Relaxed point defects in AlLaN2 (P3121)

Each is one defect in a periodic cell, named by the atoms that it adds and removes. Nearby atoms may have rearranged, and its site needn't be the most stable one. Unless it was free, the lattice is the bulk crystal's, which may come from another functional.

La in place of one N atom (Al18La19N35, charge +3, atomic moments summing to 0.5 μB), loosely relaxed in r2SCAN:
72
Lattice="8.4186 4.8605 0 0 9.721 0 0 0 12.8649" pbc="T T T"
Al 1.603 2.787 0.014
Al 7.199 12.448 0.041
La 5.639 9.654 0.348
N 3.445 8.934 0.709
N 6.304 4.193 0.797
N 0.78 4.192 0.889
La 7.521 6.529 1.114
La 1.73 6.535 1.172
La 4.325 11.982 1.261
N 1.63 1.464 1.358
N 4.211 6.238 1.405
N 7.196 11.214 1.485
Al 2.415 9.703 2.134
Al 5.214 4.943 2.184
Al 7.988 9.665 2.23
N 1.609 8.264 2.993
N 4.382 3.566 3.128
La 4.56 7.929 3.307
La 7.473 12.928 3.285
La 1.812 3.2 3.355
N 6.422 5.629 3.42
N 3.683 10.375 3.404
N 0.752 5.458 3.566
Al 1.621 6.91 4.344
Al 4.47 11.772 4.348
Al 7.283 6.883 4.399
N 0.533 2.025 5.111
N 3.317 6.913 5.101
N 6.147 11.825 5.104
La 4.773 4.835 5.421
La 2 9.706 5.379
La 7.558 9.759 5.435
N 6.119 7.679 5.623
N 3.326 2.736 5.693
N 0.524 7.675 5.678
Al 1.651 2.772 6.465
Al 4.458 7.648 6.461
Al 7.274 12.539 6.465
N 0.795 4.226 7.192
N 6.432 4.258 7.236
N 3.606 9.087 7.252
La 1.866 6.542 7.518
La 4.694 11.366 7.527
La 7.49 6.526 7.559
N 1.574 1.441 7.815
N 4.398 6.299 7.8
N 7.196 11.165 7.796
Al 8.037 9.691 8.527
Al 5.233 4.844 8.58
Al 2.386 9.698 8.589
N 4.475 3.348 9.413
N 1.507 8.275 9.365
N 7.218 8.284 9.419
La 1.936 3.114 9.597
La 4.66 8.034 9.636
La 7.448 12.867 9.645
N 0.906 5.459 9.808
N 6.446 5.457 9.929
N 3.542 10.291 9.994
Al 1.649 6.926 10.665
Al 7.218 6.916 10.745
Al 4.425 11.71 10.765
N 3.296 6.76 11.391
N 0.455 2.116 11.551
La 8.039 9.703 11.58
N 6.069 11.559 11.633
La 4.795 4.82 11.687
La 1.86 9.717 11.769
N 3.247 2.848 12.024
N 0.446 7.525 12.044
N 5.99 7.613 12.096
Al 4.221 7.373 12.827

La in place of one N atom (Al18La19N35, charge +1, atomic moments summing to 0.5 μB), loosely relaxed in r2SCAN:
72
Lattice="8.4186 4.8605 0 0 9.721 0 0 0 12.8649" pbc="T T T"
Al 7.218 12.472 0.045
N 3.408 8.91 0.675
N 6.35 4.193 0.832
N 0.678 4.199 0.855
La 7.464 6.485 1.088
La 1.782 6.565 1.112
La 4.35 12.042 1.059
La 5.667 9.469 1.211
N 1.649 1.467 1.317
N 4.239 6.171 1.26
N 7.321 11.234 1.472
Al 2.451 9.704 2.102
Al 5.192 4.921 2.165
Al 8.141 9.728 2.336
N 1.631 8.275 2.996
N 4.401 3.544 3.112
La 1.862 3.099 3.32
La 4.619 7.853 3.34
N 3.735 10.376 3.324
La 7.471 12.942 3.264
N 6.386 5.6 3.439
N 0.905 5.419 3.617
Al 1.656 6.923 4.347
Al 7.337 6.889 4.319
Al 4.512 11.76 4.286
N 0.54 1.966 5.146
N 6.157 11.839 5.111
N 3.322 6.91 5.153
La 4.776 4.811 5.391
La 2.055 9.699 5.354
La 7.556 9.755 5.398
N 3.319 2.685 5.646
N 6.133 7.662 5.589
N 0.54 7.675 5.682
Al 1.656 2.758 6.467
Al 4.481 7.644 6.473
Al 7.285 12.538 6.465
N 0.809 4.226 7.206
N 6.436 4.254 7.244
N 3.629 9.098 7.242
La 1.874 6.531 7.512
La 7.494 6.521 7.524
La 4.68 11.39 7.513
N 1.571 1.441 7.822
N 4.41 6.306 7.804
N 7.192 11.164 7.788
Al 8.02 9.692 8.542
Al 5.226 4.848 8.586
Al 2.386 9.699 8.576
N 1.511 8.255 9.339
N 4.434 3.355 9.369
N 7.169 8.263 9.363
La 1.862 3.145 9.645
La 4.651 8.057 9.649
La 7.438 12.867 9.66
N 0.787 5.453 9.89
N 6.417 5.448 9.956
N 3.551 10.299 9.953
Al 1.61 6.907 10.676
Al 7.185 6.934 10.738
Al 4.403 11.731 10.733
N 3.287 6.796 11.372
N 0.419 2.091 11.528
La 4.759 4.832 11.715
La 7.717 9.729 11.672
N 6.011 11.686 11.657
La 1.884 9.727 11.768
N 3.153 2.868 11.93
N 0.444 7.587 12.032
N 6.018 7.728 12.083
Al 1.531 2.808 12.85
Al 4.289 7.448 12.761

La in place of one N atom (Al18La19N35, charge +5, atomic moments summing to 0.4 μB), loosely relaxed in r2SCAN:
72
Lattice="8.4186 4.8605 0 0 9.721 0 0 0 12.8649" pbc="T T T"
Al 1.558 2.786 0.007
Al 7.177 12.435 0.05
La 5.785 9.571 0.564
N 3.524 9.002 0.692
N 6.287 4.205 0.755
N 0.675 4.187 0.873
La 7.553 6.321 1.02
La 1.774 6.612 1.083
La 4.321 11.947 1.199
N 1.612 1.459 1.365
N 4.202 6.266 1.391
N 7.229 11.276 1.561
Al 2.445 9.703 2.124
Al 5.181 4.944 2.161
Al 8.159 9.852 2.243
N 1.635 8.234 2.946
N 4.402 3.551 3.103
La 1.873 3.167 3.343
La 4.526 7.884 3.341
La 7.459 12.965 3.338
N 6.424 5.676 3.352
N 3.718 10.351 3.388
N 0.816 5.398 3.638
Al 1.622 6.917 4.34
Al 4.497 11.751 4.327
Al 7.235 6.745 4.526
N 0.523 2.065 5.031
N 3.308 6.925 5.107
N 6.149 11.829 5.117
La 2.022 9.709 5.382
La 4.706 4.795 5.455
La 7.549 9.753 5.474
N 0.512 7.708 5.647
N 6.107 7.67 5.625
N 3.309 2.717 5.655
Al 1.633 2.775 6.437
Al 4.449 7.639 6.476
Al 7.275 12.557 6.469
N 0.78 4.215 7.185
N 6.416 4.271 7.234
N 3.613 9.09 7.253
La 1.853 6.554 7.514
La 4.696 11.365 7.536
La 7.491 6.521 7.622
N 1.554 1.435 7.768
N 4.37 6.294 7.809
N 7.209 11.178 7.794
Al 8.044 9.698 8.521
Al 5.217 4.847 8.587
Al 2.367 9.705 8.562
N 4.5 3.341 9.448
N 1.485 8.291 9.351
N 7.212 8.311 9.444
La 1.941 3.105 9.582
La 4.656 8.068 9.623
La 7.444 12.899 9.646
N 0.925 5.457 9.797
N 6.427 5.482 9.927
N 3.514 10.321 9.958
Al 1.639 6.94 10.644
Al 7.217 6.92 10.753
Al 4.416 11.69 10.791
N 3.28 6.83 11.408
N 0.456 2.063 11.544
La 8.002 9.724 11.517
La 4.728 4.84 11.654
La 1.909 9.719 11.724
N 5.986 11.434 11.774
N 3.213 2.868 12.033
N 0.399 7.523 12.01
N 6.052 7.601 12.171
Al 4.261 7.418 12.812

La in place of one N atom (Al18La19N35, charge -1, atomic moments summing to 0.7 μB), loosely relaxed in r2SCAN:
72
Lattice="8.4186 4.8605 0 0 9.721 0 0 0 12.8649" pbc="T T T"
Al 1.695 2.859 0
N 3.415 9.065 0.64
N 6.29 4.12 0.797
N 1.36 4.482 0.758
La 7.536 6.323 1.01
La 1.917 6.745 1.079
La 4.592 11.565 1.053
N 1.597 1.496 1.316
N 7.383 11.124 1.253
N 4.482 6.417 1.352
La 5.912 8.816 1.586
Al 8.408 9.729 2.021
Al 2.369 9.736 2.128
Al 5.193 4.9 2.167
N 4.421 3.422 2.997
N 1.566 8.301 3.041
La 1.909 3.128 3.241
La 7.369 12.743 3.209
N 6.444 5.38 3.522
N 3.398 10.43 3.528
N 0.828 5.446 3.57
La 4.429 7.99 3.655
Al 7.211 6.894 4.252
Al 4.423 11.746 4.304
Al 1.581 6.907 4.358
N 0.439 2.1 5.105
N 6.046 11.795 5.18
N 3.18 6.799 5.295
La 7.532 9.724 5.329
La 4.794 4.798 5.376
La 1.84 9.74 5.352
N 6.033 7.58 5.646
N 3.275 2.795 5.657
N 0.431 7.629 5.664
Al 1.602 2.818 6.436
Al 7.209 12.515 6.48
Al 4.398 7.601 6.552
N 0.754 4.25 7.225
N 3.586 9.123 7.188
N 6.408 4.27 7.257
La 1.811 6.519 7.507
La 7.454 6.557 7.499
La 4.625 11.399 7.485
N 1.542 1.465 7.794
N 7.135 11.17 7.819
N 4.367 6.321 7.898
Al 2.384 9.712 8.54
Al 5.218 4.864 8.621
Al 7.978 9.715 8.576
N 7.163 8.237 9.315
N 1.547 8.267 9.323
N 4.375 3.396 9.361
La 1.859 3.188 9.635
La 4.655 8.064 9.662
La 7.45 12.889 9.657
N 0.771 5.466 9.922
N 3.591 10.319 9.878
N 6.413 5.449 10.003
Al 1.609 6.938 10.682
Al 7.211 6.965 10.724
Al 4.463 11.734 10.677
N 3.287 6.839 11.412
N 6.127 11.765 11.481
N 0.451 2.224 11.563
La 1.929 9.8 11.727
La 4.708 4.797 11.783
La 7.708 9.73 11.83
N 3.302 2.707 11.976
N 0.493 7.736 12.002
N 6.042 7.749 12.001
Al 4.327 7.595 12.712
Al 7.256 12.494 12.823

La in place of one N atom (Al18La19N35, charge -3, atomic moments summing to 0.7 μB), loosely relaxed in r2SCAN:
72
Lattice="8.4186 4.8605 0 0 9.721 0 0 0 12.8649" pbc="T T T"
Al 1.707 2.911 0.006
N 3.423 9.073 0.66
N 6.149 4.051 0.807
N 1.434 4.539 0.779
La 7.639 6.232 1.033
La 1.838 6.837 1.053
La 4.607 11.546 1.063
N 7.427 11.131 1.236
N 1.69 1.579 1.327
N 4.455 6.434 1.368
La 5.994 8.712 1.576
Al 0.032 4.884 2.008
Al 2.338 9.752 2.124
Al 5.16 4.908 2.171
N 4.407 3.444 3.05
N 1.665 8.3 3.131
La 1.912 3.142 3.245
La 7.39 12.763 3.159
N 6.449 5.38 3.51
N 3.374 10.459 3.535
N 0.81 5.46 3.59
La 4.382 8.027 3.636
Al 7.2 6.932 4.201
Al 4.421 11.752 4.317
Al 1.596 6.893 4.388
N 0.42 2.085 5.104
N 6.039 11.784 5.2
N 3.19 6.753 5.325
La 7.511 9.722 5.305
La 4.819 4.803 5.357
La 1.828 9.741 5.354
N 3.273 2.798 5.679
N 0.438 7.615 5.687
N 6.028 7.569 5.651
Al 1.59 2.807 6.428
Al 7.211 12.504 6.488
Al 4.402 7.59 6.557
N 0.722 4.236 7.187
N 3.593 9.125 7.172
N 6.411 4.267 7.252
La 1.823 6.489 7.508
La 7.445 6.556 7.498
La 4.62 11.404 7.488
N 1.538 1.454 7.786
N 7.127 11.164 7.834
N 4.366 6.32 7.917
Al 2.389 9.704 8.532
Al 5.225 4.861 8.625
Al 7.985 9.702 8.562
N 1.556 8.249 9.285
N 7.175 8.233 9.318
N 4.387 3.386 9.352
La 1.849 3.159 9.659
La 4.66 8.068 9.68
La 7.448 12.883 9.679
N 0.837 5.427 9.855
N 3.59 10.316 9.87
N 6.427 5.457 9.984
Al 1.616 6.916 10.634
Al 7.202 6.968 10.748
Al 4.457 11.731 10.681
N 3.268 6.864 11.414
N 6.111 11.763 11.497
N 0.445 2.255 11.585
La 4.697 4.799 11.809
La 1.87 9.794 11.769
La 7.706 9.762 11.826
N 3.287 2.72 11.946
N 0.435 7.651 11.875
N 5.998 7.773 11.965
Al 4.307 7.601 12.726
Al 7.268 12.537 12.842

La in place of one N atom (Al18La19N35, charge -5, atomic moments summing to 0.6 μB), relaxed in r2SCAN:
72
Lattice="8.4186 4.8605 0 0 9.721 0 0 0 12.8649" pbc="T T T"
N 3.379 9.018 0.636
N 1.356 4.473 0.84
N 6.053 3.971 0.957
La 7.599 6.116 0.96
La 1.85 6.794 1.059
La 4.68 11.575 1.053
N 7.451 11.199 1.238
N 1.646 1.539 1.299
N 4.454 6.422 1.376
La 5.989 8.676 1.574
Al 2.329 9.733 2.093
Al 8.391 9.788 2.056
Al 5.094 4.904 2.223
N 4.298 3.493 3.132
N 1.647 8.309 3.136
La 7.399 12.798 3.128
La 1.866 3.106 3.202
N 3.338 10.486 3.523
N 6.399 5.375 3.551
N 0.816 5.463 3.611
La 4.393 8.081 3.622
Al 7.183 6.921 4.205
Al 4.375 11.771 4.341
Al 1.58 6.914 4.384
N 0.41 2.047 5.107
N 6.011 11.764 5.2
N 3.175 6.793 5.301
La 7.492 9.724 5.285
La 4.763 4.808 5.358
La 1.837 9.739 5.35
N 3.255 2.76 5.738
N 0.42 7.631 5.686
N 6.012 7.604 5.659
Al 1.563 2.781 6.441
Al 4.375 7.6 6.542
Al 7.19 12.507 6.477
N 0.696 4.231 7.146
N 6.378 4.279 7.199
N 3.582 9.131 7.178
La 1.791 6.503 7.492
La 7.418 6.575 7.516
La 4.643 11.405 7.521
N 1.501 1.436 7.818
N 7.147 11.195 7.849
N 4.297 6.305 7.874
Al 7.999 9.712 8.547
Al 5.21 4.874 8.576
Al 2.406 9.71 8.555
N 1.588 8.246 9.32
N 7.161 8.286 9.327
N 4.428 3.4 9.362
La 1.891 3.16 9.679
La 4.683 8.045 9.679
La 7.488 12.967 9.738
N 0.912 5.388 9.777
N 6.432 5.578 9.804
N 3.637 10.327 9.853
Al 1.708 6.828 10.6
Al 7.237 6.981 10.745
Al 4.477 11.739 10.703
N 3.362 6.788 11.364
N 0.486 2.316 11.542
N 6.139 11.859 11.52
La 4.898 4.781 11.801
La 1.762 9.718 11.797
La 7.751 9.893 11.847
N 0.54 7.356 11.877
N 3.314 2.744 11.959
N 6.027 7.712 11.991
Al 4.309 7.563 12.72
Al 7.42 12.76 12.85
Al 1.72 2.894 12.863

Al in place of one N atom (Al19La18N35, charge +2), loosely relaxed in r2SCAN:
72
Lattice="8.4186 4.8605 0 0 9.721 0 0 0 12.8649" pbc="T T T"
Al 1.654 2.752 0.009
N 6.428 4.19 0.806
N 3.649 9.032 0.808
N 0.691 4.118 0.867
La 1.701 6.445 1.005
La 7.536 6.421 0.983
La 4.741 11.341 1.053
N 4.277 6.139 1.201
N 7.33 11.208 1.262
N 1.648 1.408 1.384
Al 5.192 4.799 2.087
Al 2.461 9.671 2.146
Al 7.808 9.689 2.253
N 4.359 3.381 2.917
N 1.599 8.225 2.921
La 4.436 7.667 3.011
La 1.787 3.195 3.133
La 7.441 12.813 3.163
N 0.776 5.438 3.478
N 6.286 5.59 3.472
N 3.735 10.243 3.625
Al 5.604 9.911 4.139
Al 7.227 7.061 4.163
Al 1.615 6.896 4.263
Al 4.283 11.917 4.318
N 3.275 6.863 5.072
N 5.984 11.558 5.093
N 0.371 2.184 5.186
N 5.933 8.223 5.195
La 4.733 4.875 5.384
La 1.878 9.702 5.372
La 7.982 9.704 5.535
N 0.46 7.57 5.604
N 3.265 2.843 5.679
Al 4.438 7.773 6.288
Al 7.22 12.432 6.422
Al 1.645 2.775 6.503
N 6.398 4.191 7.14
N 3.501 9.107 7.144
N 0.946 4.25 7.365
La 7.474 6.51 7.518
La 1.954 6.583 7.536
La 4.657 11.359 7.519
N 4.588 6.389 7.626
N 1.51 1.407 7.795
N 7.216 11.118 7.78
Al 5.241 4.847 8.524
Al 2.387 9.702 8.568
Al 8.057 9.712 8.647
N 4.372 3.411 9.326
N 1.583 8.224 9.315
N 7.22 8.212 9.347
La 4.715 8.036 9.61
La 7.489 12.867 9.638
La 1.865 3.157 9.68
N 6.451 5.434 9.87
N 3.633 10.315 9.882
N 0.786 5.442 10.013
Al 1.65 6.915 10.699
Al 7.278 6.864 10.709
Al 4.46 11.767 10.696
N 3.347 6.925 11.405
N 0.525 2.007 11.529
N 6.135 11.774 11.485
La 4.782 4.826 11.75
La 2.026 9.696 11.781
La 7.563 9.661 11.83
N 0.541 7.705 12.03
N 3.334 2.745 12.082
N 6.136 7.571 12.073
Al 4.426 7.586 12.799
Al 7.284 12.529 12.799

Al in place of one N atom (Al19La18N35, charge +4), loosely relaxed in r2SCAN:
72
Lattice="8.4186 4.8605 0 0 9.721 0 0 0 12.8649" pbc="T T T"
Al 4.395 7.536 0.009
N 6.364 4.107 0.845
N 0.839 4.188 0.87
N 4.023 9.156 0.917
Al 5.925 9.167 0.915
La 7.59 6.327 1.069
La 1.854 6.456 1.072
La 4.462 11.71 1.088
N 6.87 10.812 1.164
N 1.699 1.398 1.32
N 4.302 6.226 1.337
Al 8.021 9.66 2.123
Al 5.191 4.861 2.169
Al 2.515 9.701 2.185
N 1.667 8.182 2.857
N 4.357 3.458 3.033
La 1.89 3.197 3.277
La 7.421 12.841 3.264
N 6.443 5.524 3.428
La 4.515 7.884 3.352
N 0.622 5.484 3.498
N 3.596 10.316 3.584
Al 1.58 6.905 4.292
Al 4.437 11.765 4.342
Al 7.221 6.747 4.488
N 0.498 2.136 5.016
N 3.24 6.853 5.12
N 6.116 11.862 5.098
La 4.727 4.809 5.446
La 1.947 9.735 5.395
La 7.518 9.758 5.455
N 0.465 7.707 5.589
N 6.06 7.665 5.584
N 3.29 2.796 5.676
Al 1.606 2.819 6.436
Al 4.398 7.653 6.45
Al 7.249 12.584 6.455
N 0.73 4.245 7.202
N 3.571 9.111 7.228
N 6.42 4.311 7.273
La 1.826 6.573 7.517
La 4.653 11.418 7.526
La 7.451 6.589 7.62
N 1.503 1.455 7.76
N 4.356 6.351 7.803
N 7.191 11.212 7.781
Al 5.169 4.91 8.603
Al 2.351 9.739 8.563
Al 8.019 9.754 8.564
N 4.353 3.431 9.352
N 1.527 8.317 9.406
N 7.181 8.35 9.468
La 1.873 3.154 9.617
La 4.637 8.098 9.605
La 7.447 12.971 9.625
N 0.897 5.494 9.853
N 3.536 10.362 9.918
N 6.304 5.592 10.012
Al 1.649 6.953 10.706
Al 4.435 11.778 10.681
Al 7.22 6.992 10.805
N 6.116 11.804 11.407
N 3.318 6.991 11.508
N 0.472 1.991 11.559
La 7.784 9.814 11.607
La 4.709 4.827 11.73
La 2.006 9.723 11.755
N 3.258 2.827 12.002
N 0.487 7.532 12.132
N 6.185 7.865 12.35
Al 1.614 2.776 12.849
Al 7.171 12.428 12.808

Al in place of one N atom (Al19La18N35, charge +6), loosely relaxed in r2SCAN:
72
Lattice="8.4186 4.8605 0 0 9.721 0 0 0 12.8649" pbc="T T T"
Al 1.602 2.726 0.027
Al 4.427 7.595 0.013
Al 5.634 9.72 0.025
Al 7.08 12.237 0.02
N 3.908 9.265 0.735
N 6.283 4.018 0.809
La 7.546 6.237 0.95
N 0.836 4.145 0.95
La 1.944 6.502 1.068
N 4.375 6.306 1.337
N 6.722 10.708 1.306
La 4.361 11.814 1.283
N 1.575 1.387 1.356
Al 8.09 9.833 2.048
Al 2.476 9.715 2.148
Al 5.203 4.908 2.181
N 1.697 8.17 2.817
N 4.371 3.575 3.152
La 1.859 3.197 3.312
N 6.522 5.642 3.315
La 4.597 7.989 3.304
La 7.429 12.859 3.32
N 0.605 5.507 3.503
N 3.592 10.393 3.517
Al 1.614 6.933 4.282
Al 4.447 11.788 4.394
Al 7.248 6.687 4.559
N 0.521 2.152 5.016
N 3.302 6.934 5.05
N 6.136 11.858 5.126
La 1.987 9.736 5.402
La 4.696 4.824 5.486
La 7.556 9.773 5.51
N 0.483 7.731 5.572
N 6.089 7.695 5.557
N 3.321 2.777 5.737
Al 1.625 2.812 6.448
Al 4.427 7.661 6.443
Al 7.278 12.593 6.479
N 0.783 4.257 7.188
N 6.438 4.298 7.303
N 3.584 9.094 7.262
La 1.851 6.582 7.524
La 7.472 6.558 7.638
La 4.687 11.391 7.565
N 1.512 1.438 7.753
N 4.376 6.329 7.8
N 7.239 11.215 7.81
Al 5.199 4.888 8.634
Al 2.323 9.714 8.57
Al 8.077 9.738 8.56
N 1.452 8.309 9.41
N 7.242 8.325 9.423
N 4.498 3.364 9.482
La 1.935 3.09 9.579
La 4.667 8.131 9.613
La 7.424 12.901 9.673
N 1.009 5.453 9.807
N 3.455 10.347 9.948
N 6.321 5.564 10.048
Al 1.651 6.942 10.693
Al 7.206 7.007 10.77
Al 4.389 11.689 10.787
N 3.285 7.007 11.548
N 0.438 2.04 11.583
La 8.087 9.665 11.61
La 4.623 4.86 11.72
N 5.931 11.222 11.701
La 1.975 9.695 11.75
N 3.239 2.839 12.06
N 0.365 7.374 12.102
N 6.133 7.993 12.211

Al in place of one N atom (Al19La18N35, charge -2), loosely relaxed in r2SCAN:
72
Lattice="8.4186 4.8605 0 0 9.721 0 0 0 12.8649" pbc="T T T"
Al 1.717 2.819 0.022
Al 4.551 7.725 0.129
N 6.29 4.188 0.732
N 1.243 4.462 0.668
N 3.435 9.078 0.804
La 1.873 6.809 0.896
La 7.409 6.405 0.957
La 4.811 11.252 1.132
N 7.666 11.441 1.24
N 1.467 1.473 1.35
N 4.325 6.227 1.304
Al 0.012 5.075 1.985
Al 5.15 4.786 2.126
Al 2.302 9.77 2.17
Al 6.576 8.715 2.452
N 4.395 3.285 2.904
N 1.552 8.274 3.035
La 1.862 3.126 3.215
La 7.419 12.821 3.225
La 4.211 7.821 3.329
N 6.327 5.34 3.531
N 0.889 5.408 3.595
N 3.377 10.378 3.568
Al 7.127 6.847 4.277
Al 4.397 11.72 4.304
Al 1.561 6.894 4.372
N 0.411 2.05 5.095
N 6.023 11.797 5.173
N 3.181 6.807 5.271
La 7.48 9.697 5.307
La 4.76 4.786 5.399
La 1.868 9.729 5.375
N 3.248 2.8 5.647
N 6.044 7.547 5.693
N 0.413 7.631 5.662
Al 1.575 2.803 6.427
Al 4.396 7.617 6.508
Al 7.191 12.493 6.477
N 0.748 4.234 7.235
N 3.602 9.144 7.17
N 6.371 4.243 7.251
La 1.815 6.503 7.496
La 7.428 6.552 7.499
La 4.624 11.406 7.506
N 1.555 1.461 7.797
N 7.128 11.156 7.827
N 4.353 6.319 7.895
Al 2.414 9.712 8.536
Al 5.204 4.858 8.635
Al 7.988 9.715 8.596
N 1.581 8.248 9.252
N 7.181 8.233 9.339
N 4.36 3.399 9.406
La 1.851 3.181 9.632
La 4.667 8.04 9.718
La 7.462 12.887 9.658
N 0.8 5.472 9.943
N 3.619 10.329 9.887
N 6.43 5.424 9.969
Al 7.254 6.91 10.694
Al 1.636 6.983 10.652
Al 4.485 11.744 10.733
N 0.501 2.192 11.526
N 3.28 7.016 11.528
N 6.172 11.676 11.507
La 2.01 9.81 11.752
La 4.631 4.881 11.854
N 0.478 7.899 11.865
La 7.652 9.659 11.894
N 6.073 7.617 11.962
N 3.38 2.624 12.117
Al 7.29 12.609 12.758

Al in place of one N atom (Al19La18N35, charge -4), loosely relaxed in r2SCAN:
72
Lattice="8.4186 4.8605 0 0 9.721 0 0 0 12.8649" pbc="T T T"
Al 4.642 7.775 0.25
N 1.252 4.556 0.647
N 6.153 4.134 0.719
La 1.84 6.932 0.842
N 3.423 9.092 0.806
La 7.56 6.296 0.988
La 4.674 11.329 1.115
N 7.668 11.443 1.21
N 1.69 1.64 1.339
N 4.262 6.246 1.339
Al 0.016 5.1 1.972
Al 5.125 4.817 2.126
Al 2.221 9.768 2.126
Al 6.557 8.678 2.304
N 4.373 3.364 2.989
N 1.626 8.275 3.144
La 7.468 12.867 3.128
La 1.878 3.177 3.214
La 4.195 7.872 3.327
N 6.369 5.368 3.49
N 3.363 10.396 3.541
N 0.823 5.426 3.614
Al 7.142 6.885 4.231
Al 4.392 11.725 4.298
Al 1.564 6.873 4.403
N 0.399 2.048 5.092
N 6.016 11.784 5.173
N 3.193 6.746 5.28
La 7.444 9.712 5.265
La 4.792 4.782 5.353
La 1.854 9.733 5.357
N 3.247 2.793 5.66
N 0.43 7.611 5.697
N 6.031 7.551 5.653
Al 1.564 2.799 6.419
Al 4.392 7.604 6.502
Al 7.189 12.488 6.465
N 3.592 9.142 7.139
N 0.707 4.224 7.202
N 6.381 4.257 7.211
La 1.816 6.485 7.491
La 7.421 6.566 7.497
La 4.613 11.402 7.491
N 1.536 1.462 7.794
N 7.102 11.147 7.815
N 4.364 6.334 7.902
Al 2.405 9.711 8.523
Al 5.218 4.861 8.606
Al 7.971 9.707 8.579
N 1.572 8.232 9.199
N 4.374 3.395 9.346
N 7.171 8.231 9.341
La 1.849 3.187 9.653
La 7.44 12.87 9.655
La 4.637 8.049 9.755
N 6.466 5.421 9.917
N 0.809 5.453 9.89
N 3.608 10.328 9.87
Al 1.607 6.978 10.611
Al 7.238 6.905 10.698
Al 4.466 11.762 10.701
N 3.234 7.036 11.505
N 6.13 11.658 11.503
N 0.472 2.226 11.564
N 0.387 7.866 11.736
La 1.928 9.825 11.807
La 4.609 4.962 11.859
N 6.029 7.552 11.939
La 7.607 9.653 11.937
N 3.33 2.737 11.987
Al 7.259 12.624 12.754
Al 1.737 2.929 12.861

Al in place of one N atom (Al19La18N35, charge +3, atomic moments summing to 0.4 μB), relaxed in r2SCAN:
72
Lattice="8.4186 4.8605 0 0 9.721 0 0 0 12.8649" pbc="T T T"
Al 1.644 2.758 0.015
N 6.444 4.236 0.794
N 3.628 9.027 0.786
N 0.664 4.123 0.875
La 1.715 6.466 0.987
La 7.521 6.457 0.983
La 4.718 11.35 1.028
N 4.251 6.132 1.188
N 7.283 11.254 1.337
N 1.659 1.432 1.409
Al 5.187 4.805 2.07
Al 2.466 9.67 2.131
Al 7.863 9.731 2.227
N 4.385 3.385 2.922
N 1.604 8.235 2.922
La 4.389 7.629 3.004
La 1.825 3.208 3.137
La 7.465 12.884 3.165
N 6.261 5.657 3.447
N 0.792 5.437 3.484
N 3.821 10.199 3.586
Al 7.189 7.056 4.238
Al 5.609 9.825 4.199
Al 1.612 6.905 4.266
Al 4.338 11.884 4.29
N 6.049 11.493 5.024
N 3.271 6.865 5.074
N 0.378 2.224 5.155
N 5.937 8.209 5.237
La 4.687 4.862 5.393
La 1.913 9.702 5.373
N 0.469 7.595 5.604
La 8.027 9.719 5.56
N 3.285 2.781 5.652
Al 4.429 7.757 6.306
Al 7.229 12.431 6.413
Al 1.662 2.767 6.496
N 6.36 4.171 7.109
N 3.497 9.101 7.148
N 0.98 4.247 7.372
La 7.479 6.495 7.547
La 4.67 11.346 7.534
N 4.567 6.375 7.631
La 1.946 6.599 7.554
N 1.499 1.397 7.775
N 7.234 11.116 7.769
Al 5.232 4.838 8.517
Al 2.377 9.703 8.566
Al 8.065 9.708 8.646
N 4.378 3.4 9.328
N 1.567 8.234 9.331
N 7.223 8.212 9.346
La 4.708 8.035 9.611
La 7.479 12.863 9.649
La 1.865 3.156 9.68
N 6.458 5.433 9.848
N 3.624 10.32 9.876
N 0.778 5.438 10.019
Al 1.641 6.911 10.702
Al 7.274 6.862 10.707
Al 4.45 11.767 10.701
N 3.34 6.921 11.398
N 0.51 2.002 11.547
N 6.118 11.768 11.512
La 4.777 4.832 11.738
La 2.008 9.695 11.766
La 7.544 9.667 11.809
N 0.525 7.679 12.043
N 3.319 2.759 12.079
N 6.125 7.571 12.063
Al 4.417 7.588 12.786
Al 7.271 12.539 12.819

Al in place of one N atom (Al19La18N35, charge +1, atomic moments summing to 0.4 μB), loosely relaxed in r2SCAN:
72
Lattice="8.4186 4.8605 0 0 9.721 0 0 0 12.8649" pbc="T T T"
Al 1.658 2.749 0.019
N 6.432 4.196 0.81
N 3.617 9.021 0.801
N 0.689 4.095 0.885
La 1.662 6.427 1.012
La 7.499 6.507 1.011
La 4.765 11.312 1.062
N 4.273 6.134 1.193
N 7.393 11.233 1.252
N 1.663 1.413 1.384
Al 5.202 4.806 2.084
Al 2.454 9.674 2.146
Al 7.737 9.646 2.237
N 4.398 3.38 2.927
N 1.611 8.234 2.942
La 4.436 7.68 2.994
La 1.783 3.208 3.129
La 7.433 12.772 3.149
N 0.772 5.446 3.458
N 6.264 5.643 3.461
N 3.742 10.245 3.624
Al 5.617 9.924 4.142
Al 7.249 7.088 4.152
Al 1.622 6.891 4.26
Al 4.285 11.917 4.32
N 3.28 6.85 5.08
N 5.972 11.559 5.127
N 0.37 2.168 5.219
N 5.931 8.247 5.195
La 4.745 4.878 5.37
La 1.877 9.695 5.367
La 7.996 9.707 5.524
N 0.463 7.555 5.607
N 3.26 2.849 5.674
Al 4.443 7.777 6.286
Al 7.221 12.425 6.425
Al 1.649 2.775 6.514
N 6.406 4.192 7.131
N 3.498 9.11 7.137
N 0.958 4.259 7.367
La 7.48 6.508 7.507
La 1.965 6.582 7.532
La 4.657 11.359 7.518
N 4.604 6.39 7.623
N 1.524 1.412 7.81
N 7.216 11.114 7.786
Al 5.254 4.842 8.519
Al 2.393 9.698 8.572
Al 8.061 9.709 8.65
N 4.38 3.408 9.325
N 1.586 8.214 9.304
N 7.224 8.197 9.321
La 4.717 8.028 9.635
La 7.49 12.852 9.647
La 1.86 3.162 9.692
N 6.475 5.409 9.856
N 3.637 10.31 9.887
N 0.779 5.433 10.025
Al 1.641 6.913 10.698
Al 7.281 6.854 10.689
Al 4.457 11.767 10.703
N 3.332 6.912 11.406
N 0.517 2.026 11.532
N 6.128 11.771 11.502
La 4.794 4.83 11.766
La 2.008 9.702 11.801
La 7.528 9.639 11.868
N 6.086 7.553 11.981
N 0.533 7.734 12.003
N 3.332 2.749 12.078
Al 4.416 7.582 12.796
Al 7.292 12.547 12.796
